Relaxed structures from a DFT study of Si3Ge (P-4m2) with In on 1.04% of the Si sites (3.8×10²⁰ cm⁻³); ordered alloy, periodic array of neutral dopants, site beside 2 Si and 2 Ge, at the undoped r2SCAN lattice

They can include metastable forms, forms that only their symmetry keeps from distorting, and reference structures, such as a clean host or a free molecule. Many lattices were held, and may come from another functional.

A doped cell (32 Ge, 1 In and 95 Si atoms), relaxed in r2SCAN on the undoped crystal's lattice:
128
Lattice="7.7711 7.7711 10.9852 7.7711 -7.7711 -10.9852 -7.7711 7.7711 -10.9852" pbc="T T T"
Si 1.971 -0.006 -17.858
Ge 0 0.007 -16.488
Ge 3.895 -0.012 -16.46
Si 3.885 -1.945 -15.072
Si 0 1.943 -15.076
Si 3.888 1.943 -15.073
Si 5.817 -1.936 -13.744
Si -1.943 1.943 -13.732
Si 1.943 1.943 -13.732
Si 5.828 1.943 -13.728
Si 5.82 -3.866 -12.411
Si 1.943 0 -12.388
Si 5.829 -0.001 -12.386
Si -1.943 3.885 -12.388
Si 1.943 3.885 -12.388
Si 5.829 3.887 -12.386
Ge 3.89 -3.888 -10.985
Ge 0 -0.001 -10.984
Ge 3.885 -0.001 -10.985
Ge 7.771 0.016 -10.982
Ge -3.885 3.886 -10.985
Ge 0 3.887 -10.984
Ge 3.885 3.886 -10.985
Ge 7.771 3.869 -10.982
In 7.771 -5.828 -9.555
Si 3.885 -1.945 -9.584
Si 7.771 -1.926 -9.595
Si 0 1.943 -9.582
Si 3.885 1.943 -9.583
Si 7.771 1.943 -9.578
Si -3.885 5.83 -9.584
Si 0 5.83 -9.582
Si 3.885 5.83 -9.584
Si 7.771 5.811 -9.595
Si 5.829 -1.951 -8.243
Si 1.943 -1.944 -8.238
Si -1.943 1.943 -8.238
Si 1.943 1.943 -8.238
Si 5.827 1.943 -8.238
Si -5.829 5.836 -8.243
Si -1.943 5.829 -8.238
Si 1.943 5.829 -8.238
Si 5.829 5.836 -8.243
Si -5.686 9.714 -8.151
Si 5.686 9.714 -8.151
Si 5.801 -3.88 -6.872
Si 9.742 -3.88 -6.872
Si 1.943 -0.001 -6.895
Si 5.828 -0.005 -6.899
Si 9.714 -0.005 -6.899
Si -1.943 3.887 -6.895
Si 1.943 3.887 -6.895
Si 5.828 3.891 -6.899
Si 9.714 3.891 -6.899
Si -1.943 7.772 -6.893
Si 1.943 7.772 -6.893
Si 5.801 7.765 -6.872
Ge 3.876 -3.873 -5.475
Ge 7.771 -3.893 -5.503
Ge 11.666 -3.873 -5.475
Ge 0 0 -5.494
Ge 3.887 -0.001 -5.493
Ge 7.771 -0.002 -5.495
Ge -3.887 3.887 -5.493
Ge 0 3.886 -5.494
Ge 3.887 3.887 -5.493
Ge 7.771 3.888 -5.495
Ge 0 7.769 -5.492
Ge 3.876 7.759 -5.475
Si 3.886 -1.941 -4.087
Si 7.771 -1.949 -4.096
Si 11.656 -1.941 -4.087
Si 0 1.943 -4.092
Si 3.884 1.943 -4.092
Si 7.771 1.943 -4.092
Si 11.658 1.943 -4.092
Si 0 5.827 -4.089
Si 3.886 5.826 -4.087
Si 7.771 5.835 -4.096
Si 0 9.714 -4.088
Si 3.883 9.714 -4.087
Si 1.954 -1.95 -2.759
Si 13.588 -1.95 -2.759
Si 1.954 5.835 -2.759
Si 5.831 -1.943 -2.747
Si 9.711 -1.943 -2.747
Si -1.941 1.943 -2.748
Si 1.941 1.943 -2.748
Si 5.827 1.943 -2.747
Si 9.715 1.943 -2.747
Si 5.831 5.828 -2.747
Si 9.711 5.828 -2.747
Si 1.943 9.714 -2.743
Si 1.951 -0.02 -1.426
Si 5.826 0 -1.401
Si 9.716 0 -1.401
Si 13.591 -0.02 -1.426
Si 1.951 3.905 -1.426
Si 5.826 3.886 -1.401
Si 9.716 3.886 -1.401
Si 1.942 7.77 -1.401
Si 5.829 7.771 -1.403
Si 1.942 11.658 -1.401
Ge 0 3.993 -0.093
Ge 0 15.435 -0.093
Ge 3.881 0.003 0.001
Ge 7.771 0.001 -0.001
Ge 11.661 0.003 0.001
Ge 3.881 3.883 0.001
Ge 7.771 3.884 -0.001
Ge 3.886 7.77 0
Si 3.927 1.943 1.412
Si 7.771 1.943 1.403
Si 11.615 1.943 1.412
Si 3.886 5.826 1.402
Si 7.771 5.827 1.403
Si 3.886 9.714 1.402
Si 5.852 1.943 2.745
Si 9.69 1.943 2.745
Si 1.942 5.82 2.742
Si 5.828 5.827 2.747
Si 1.944 9.714 2.748
Si 5.828 3.885 4.093
Si 9.714 3.885 4.093
Si 5.828 7.77 4.09
Ge 7.771 3.887 5.493
Ge 3.884 7.77 5.492
Si 7.771 5.829 6.897

A doped cell (32 Ge, 1 In and 95 Si atoms), relaxed in r2SCAN on the undoped crystal's lattice:
128
Lattice="7.7711 7.7711 10.9852 7.7711 -7.7711 -10.9852 -7.7711 7.7711 -10.9852" pbc="T T T"
Si 1.943 -0.13 -17.798
Ge 3.895 -0.023 -16.456
Si 3.897 -1.952 -15.06
Si 0.004 1.943 -15.081
Si 3.881 1.943 -15.081
Si 1.943 -1.944 -13.731
Si -1.939 1.943 -13.735
Si 1.943 1.943 -13.732
Si 5.819 -3.874 -12.403
Si 1.943 0 -12.388
Si 5.828 0.001 -12.388
Si -1.943 3.884 -12.388
Si 1.943 3.886 -12.388
Si 5.828 3.884 -12.388
Ge 3.886 -3.887 -10.986
Ge 7.748 -3.876 -11.007
Ge 0 0 -10.986
Ge 3.885 0 -10.986
Ge 7.77 -0.003 -10.983
Ge -3.884 3.889 -10.983
Ge 0 3.886 -10.986
Ge 3.885 3.886 -10.986
Ge 7.77 3.889 -10.983
Si 7.641 -5.828 -9.665
Si 3.886 -1.943 -9.583
Si 7.772 -1.947 -9.58
Si 0 1.943 -9.583
Si 3.886 1.943 -9.583
Si 7.77 1.943 -9.584
Si -3.887 5.833 -9.58
Si 0 5.829 -9.583
Si 3.886 5.829 -9.583
Si 7.772 5.833 -9.58
Si 1.943 -1.943 -8.24
Si 5.828 -1.943 -8.239
Si 9.714 -1.905 -8.227
Si -1.943 1.943 -8.238
Si 1.943 1.943 -8.239
Si 5.828 1.943 -8.238
Si -1.943 5.828 -8.239
Si 1.943 5.828 -8.24
Si 5.828 5.828 -8.239
Si 9.714 5.79 -8.227
Si 1.943 9.714 -8.236
Si 5.833 -3.887 -6.898
Si 1.943 0 -6.895
Si 5.829 0 -6.895
Si 9.714 0.024 -6.898
Si -1.943 3.886 -6.895
Si 1.943 3.886 -6.895
Si 5.829 3.886 -6.895
Si 9.714 3.862 -6.898
Si -1.947 7.772 -6.898
Si 1.943 7.77 -6.894
Si 5.833 7.772 -6.898
Si 9.714 -3.755 -6.813
Ge 3.889 -3.884 -5.494
Ge 7.762 -3.862 -5.471
Ge 11.666 -3.862 -5.471
Ge 0 0 -5.492
Ge 3.886 0 -5.492
Ge 7.772 -0.001 -5.492
Ge -3.887 3.886 -5.492
Ge 0 3.885 -5.492
Ge 3.886 3.885 -5.492
Ge 7.772 3.886 -5.492
Ge 7.762 7.748 -5.471
Ge -0.003 7.77 -5.494
Ge 3.889 7.77 -5.494
Si 3.884 -1.943 -4.089
Si 7.76 -1.934 -4.075
Si 11.668 -1.934 -4.075
Si 0 1.943 -4.09
Si 3.886 1.943 -4.09
Si 7.77 1.943 -4.092
Si 11.658 1.943 -4.092
Si 0.001 5.828 -4.089
Si 3.884 5.828 -4.089
Si 7.76 5.819 -4.075
Si -0.001 9.714 -4.091
Si 3.887 9.714 -4.091
Si 1.943 -1.939 -2.743
Si 5.827 -1.944 -2.746
Si 9.714 -1.942 -2.746
Si -1.944 1.943 -2.747
Si 1.943 1.943 -2.746
Si 5.829 1.943 -2.747
Si 9.714 1.943 -2.746
Si -1.941 5.83 -2.746
Si 1.943 5.824 -2.743
Si 5.827 5.83 -2.746
Si -1.947 9.714 -2.75
Si 1.943 9.714 -2.746
Si 1.943 0.004 -1.397
Si 5.838 -0.011 -1.418
Si 9.714 -0.001 -1.401
Si 13.59 -0.011 -1.418
Si 1.943 3.881 -1.397
Si 5.838 3.897 -1.418
Si 9.714 3.887 -1.401
Si 1.943 7.77 -1.401
Si 5.828 7.772 -1.403
Si 1.943 11.658 -1.401
Ge 3.909 -0.009 -0.022
Ge 7.771 0.001 0
Ge 11.657 0.001 0
Ge 15.519 -0.009 -0.022
Ge 3.909 3.895 -0.022
Ge 7.771 3.884 0
Ge 3.887 7.768 0.002
Si 4.016 1.943 1.32
Si 7.795 1.943 1.405
Si 11.633 1.943 1.405
Si 3.884 5.824 1.405
Si 7.771 5.828 1.402
Si 3.886 9.714 1.401
In 1.943 1.943 2.746
Si 5.866 1.943 2.734
Si 13.561 1.943 2.734
Si 5.828 5.828 2.746
Si 1.943 9.714 2.744
Si 5.824 3.884 4.087
Si 9.714 3.886 4.092
Si 5.828 7.771 4.091
Ge 7.768 3.887 5.491
Ge 3.884 7.771 5.493
Si 7.772 5.828 6.896
Si 5.83 5.827 8.239
